Na4Cd4P2BiSb (Pm)

This crystal was modelled from Li2Cd2PSb (R3m; itself a constructed crystal) by replacing Li by Na, then replacing 50% of the Sb by Bi in an ordered pattern.

The geometry is from PBEsol (VASP, 450 eV cutoff) under symmetry constraints. Values from the machine-learned potential PET-OMat-S and r2SCAN (VASP) follow a separate relaxation.

Computing times, on virtual CPUs of a shared Intel Xeon server
Method | k-points | One run
PBEsol (VASP) | 5×3×3 | 3.4 min on 1 CPU
r2SCAN (VASP) | 5×3×3 | 3.3 min on 2 CPUs
TASK (VASP) | 5×3×3 | 24 min on 1 CPU
PBEsol0 (VASP) | 3×2×2 | 2.8 min on 16 CPUs
HSE06 (VASP) | 3×2×2 | 2.8 min on 16 CPUs
PET-OMat-S | n/a | under 1 s on 1 CPU
One run is the wall time to compute the 12-atom cell from scratch, at fixed geometry with those k-points, plus any analysis of its bands, orbitals and charges, which differs between methods.

The formation energy's elemental references include orthorhombic P. Optical values are for the mean permittivity over polarisations, from direct transitions, broadened by 0.1 eV or more, and lack excitons, local fields and phonons. They have a k-mesh of their own (8×6×6), which can leave them a few per cent off. In tests on known crystals, the index and extinction at 193 nm were typically 0.1 off, and at times 0.6.

The crystal is monoclinic (Pm). Its primitive cell in extended XYZ format, in Å:
12
Lattice="-4.7239 0 0 0 -2.723 7.6774 0 8.1742 0.0019" pbc="T T T"
Na 0 -2.706 7.654
Na -2.362 1.349 7.667
Na -2.362 -1.355 4.181
Na 0 2.719 4.168
P 0 5.449 4.914
P -2.362 1.37 4.917
Cd 0 5.407 2.24
Cd -2.362 1.398 2.225
Cd 0 0.005 5.822
Cd -2.362 4.082 5.799
Bi -2.362 6.816 1.159
Sb 0 2.725 1.157

At 0 K, PBEsol finds no imaginary vibration at the zone centre.

Property | PBEsol | PET-OMat-S | r2SCAN
Formation energy (eV/atom) | −0.221 | −0.251 | −0.357
Volume per atom (Å³) | 24.71 | 26.14 | 25.15
Reflectance at 589 nm (%) | 38.3 | n/a | 36.8
Refractive index at 589 nm | 3.60 | n/a | 3.54
Extinction coefficient at 193 nm | 1.97 | n/a | 2.07
Bulk modulus (GPa) | 41 | 35 | n/a
Shear modulus (GPa) | 18 | 15 | n/a
Debye temperature from elasticity (K) | 210 | 197 | n/a

It has no band gap in PBEsol.